Relaxed structures: GaAs/In0.4375Ga0.5625As on AlAs(001)

Each layer is strained to the substrate's lattice, and an alloy is one quasirandom cell.

Bulk In0.4375Ga0.5625As, strained in its (001) plane (16 As, 9 Ga and 7 In atoms), relaxed in r2SCAN+rVV10:
32
Lattice="8.0115 0 0 0 8.0115 0 0 0 12.0239" pbc="T T T"
Ga 4.044 4.038 0.818
In 7.974 4.045 0.802
Ga 4.047 7.971 0.822
In 7.978 7.968 0.796
As 2.101 4.111 2.259
As 2.092 7.906 2.279
As 5.908 4.005 2.373
As 5.925 8.01 2.392
In 2.044 2.015 3.783
Ga 5.953 2.016 3.794
Ga 2.055 5.995 3.778
Ga 5.963 5.995 3.785
As 0.002 5.931 5.127
As 7.903 2.095 5.237
As 4.01 6.007 5.255
As 4.104 1.996 5.364
Ga 4.031 4.036 6.706
Ga 7.966 4.05 6.693
Ga 4.046 7.973 6.714
In 7.976 7.983 6.72
As 2.003 4.008 8.052
As 2.115 0.003 8.153
As 5.986 4.109 8.173
As 5.899 7.913 8.272
In 2.079 2.032 9.743
In 5.948 2.029 9.749
In 2.065 5.983 9.739
Ga 5.947 5.988 9.74
As 7.908 6.004 11.142
As 0.01 2.004 11.265
As 4.111 5.992 11.365
As 4.013 2.01 11.491

A superlattice of the two layers (48 As, 38 Ga and 10 In atoms), relaxed in r2SCAN:
96
Lattice="8.0115 0 0 0 8.0115 0 0 0 34.9495" pbc="T T T"
Ga 7.998 4.02 0.645
Ga 4.018 4.019 0.696
Ga 4.018 7.996 0.699
Ga 7.998 7.996 0.652
As 1.991 4.006 2.07
As 6.02 4.024 2.098
As 1.991 8.01 2.073
As 6.019 7.992 2.101
Ga 1.997 2.003 3.487
Ga 6.015 2.003 3.491
Ga 1.996 6.007 3.491
Ga 6.013 6.007 3.524
As 0.001 2.003 4.909
As 4.005 2.003 4.901
As 0.007 6.008 4.92
As 3.997 6.008 4.913
Ga 0.002 0.002 6.323
Ga 4.003 0.002 6.323
Ga 0.002 4.003 6.323
Ga 4.003 4.003 6.323
As 1.999 0.001 7.737
As 6.012 0 7.734
As 1.999 4.004 7.736
As 6.012 4.005 7.733
Ga 1.997 2.003 9.147
Ga 6.015 2.003 9.147
Ga 1.997 6.008 9.147
Ga 6.015 6.008 9.148
As 4.004 2.003 10.541
As 4.005 6.008 10.545
As 0.002 2.004 10.574
As 0.001 6.007 10.578
Ga 4.003 0.002 11.946
Ga 4.004 4.003 11.949
Ga 0.003 0.002 11.994
Ga 0.002 4.003 12
As 2.03 0.002 13.387
As 5.982 0.008 13.374
As 2.032 4.003 13.393
As 5.98 3.997 13.38
Ga 2.045 1.999 14.812
Ga 5.966 1.999 14.805
Ga 2.048 6.011 14.803
Ga 5.969 6.012 14.77
As 8.009 2.001 16.126
As 7.997 6.009 16.095
As 4.008 1.994 16.307
As 4.029 6.017 16.275
Ga 4.023 4.02 17.709
In 7.986 4.019 17.733
Ga 4.023 7.996 17.747
In 7.988 7.996 17.736
As 2.108 4.087 19.19
As 2.09 7.93 19.225
As 5.915 0.005 19.303
As 5.895 4.001 19.27
In 2.047 2.019 20.742
Ga 5.947 2.019 20.713
Ga 2.057 5.992 20.689
Ga 5.958 5.994 20.691
As 8.01 5.931 22.038
As 7.892 2.096 22.167
As 4.011 6.007 22.174
As 4.114 1.998 22.303
Ga 4.033 4.041 23.635
Ga 7.964 4.054 23.614
Ga 4.048 7.969 23.644
In 7.975 7.979 23.645
As 2.002 4.011 24.977
As 2.115 0.003 25.083
As 5.988 4.112 25.1
As 5.899 7.912 25.204
In 2.084 2.038 26.673
In 5.95 2.034 26.679
In 2.07 5.982 26.67
Ga 5.948 5.986 26.668
As 7.908 6.002 28.067
As 0.013 2.007 28.195
As 4.117 5.983 28.3
As 4.017 2.021 28.43
In 7.974 7.966 29.742
Ga 4.052 4.043 29.806
In 7.972 4.048 29.754
Ga 4.053 7.969 29.768
As 2.087 4.124 31.228
As 2.094 7.89 31.21
As 5.925 8.008 31.344
As 5.931 4.008 31.362
In 2.028 1.997 32.699
Ga 2.043 6.012 32.749
Ga 5.966 1.998 32.765
Ga 5.979 6.012 32.767
As 0.007 6.012 34.144
As 7.929 1.998 34.212
As 4.006 6.01 34.216
As 4.074 2 34.283
